Relaxed structures from a DFT study of the Ru adatom on Al-terminated Os2Al3-type Ru2Al3(001)

They can include metastable forms and reference structures, such as a clean host or a free molecule. Learned potentials proposed many of the starting structures, and made any amorphous part.

A slab (Al64Ru49), relaxed in r2SCAN with the first 48 atoms held:
113
Lattice="12.3083 0 0 0 12.3083 0 0 0 23" pbc="T T F"
Ru 0 0 6.5
Ru 3.077 0 6.5
Ru 6.154 0 6.5
Ru 9.231 0 6.5
Ru 0 3.077 6.5
Ru 3.077 3.077 6.5
Ru 6.154 3.077 6.5
Ru 9.231 3.077 6.5
Ru 0 6.154 6.5
Ru 3.077 6.154 6.5
Ru 6.154 6.154 6.5
Ru 9.231 6.154 6.5
Ru 0 9.231 6.5
Ru 3.077 9.231 6.5
Ru 6.154 9.231 6.5
Ru 9.231 9.231 6.5
Al 1.538 1.538 7.758
Al 4.616 1.538 7.758
Al 7.693 1.538 7.758
Al 10.77 1.538 7.758
Al 1.538 4.616 7.758
Al 4.616 4.616 7.758
Al 7.693 4.616 7.758
Al 10.77 4.616 7.758
Al 1.538 7.693 7.758
Al 4.616 7.693 7.758
Al 7.693 7.693 7.758
Al 10.77 7.693 7.758
Al 1.538 10.77 7.758
Al 4.616 10.77 7.758
Al 7.693 10.77 7.758
Al 10.77 10.77 7.758
Al 0 0 9.361
Al 3.077 0 9.361
Al 6.154 0 9.361
Al 9.231 0 9.361
Al 0 3.077 9.361
Al 3.077 3.077 9.361
Al 6.154 3.077 9.361
Al 9.231 3.077 9.361
Al 0 6.154 9.361
Al 3.077 6.154 9.361
Al 6.154 6.154 9.361
Al 9.231 6.154 9.361
Al 0 9.231 9.361
Al 3.077 9.231 9.361
Al 6.154 9.231 9.361
Al 9.231 9.231 9.361
Ru 1.538 1.544 10.606
Ru 4.616 1.539 10.614
Ru 7.693 1.539 10.614
Ru 10.769 1.539 10.614
Ru 1.538 4.616 10.618
Ru 4.617 4.616 10.615
Ru 7.693 4.616 10.621
Ru 10.769 4.616 10.614
Ru 1.538 7.687 10.606
Ru 4.616 7.692 10.613
Ru 7.693 7.692 10.615
Ru 10.769 7.692 10.614
Ru 1.538 10.77 10.563
Ru 4.622 10.77 10.606
Ru 7.693 10.77 10.618
Ru 10.764 10.77 10.606
Al 3.09 0.013 12.116
Al 6.152 0.004 12.117
Al 9.234 0.004 12.117
Al 12.296 0.013 12.116
Al 3.081 3.075 12.117
Al 6.143 3.066 12.124
Al 9.242 3.066 12.124
Al 12.305 3.075 12.117
Al 3.08 6.157 12.117
Al 6.143 6.165 12.124
Al 9.242 6.165 12.124
Al 12.305 6.157 12.117
Al 3.09 9.219 12.116
Al 6.152 9.228 12.117
Al 9.234 9.228 12.117
Al 12.296 9.219 12.116
Ru 1.538 10.77 13.427
Ru 1.538 1.534 13.624
Ru 1.538 7.698 13.624
Ru 4.611 10.77 13.624
Ru 10.775 10.77 13.624
Ru 4.591 1.514 13.693
Ru 7.693 1.535 13.656
Ru 10.795 1.514 13.693
Ru 1.538 4.616 13.661
Ru 4.612 4.616 13.656
Ru 7.693 4.616 13.669
Ru 10.773 4.616 13.656
Ru 4.591 7.718 13.693
Ru 7.693 7.696 13.656
Ru 10.795 7.718 13.693
Ru 7.693 10.77 13.661
Al 0.011 3.066 14.835
Al 3.067 3.066 14.835
Al 6.142 3.065 14.838
Al 9.243 3.065 14.838
Al 0.011 6.166 14.835
Al 3.067 6.166 14.835
Al 6.142 6.166 14.838
Al 9.243 6.166 14.838
Al 6.143 9.242 14.835
Al 9.242 9.242 14.835
Al 6.143 12.298 14.835
Al 9.243 12.298 14.835
Al 0.111 9.342 14.947
Al 2.966 9.342 14.947
Al 0.111 12.198 14.947
Al 2.966 12.198 14.947
Ru 1.538 10.77 16.377
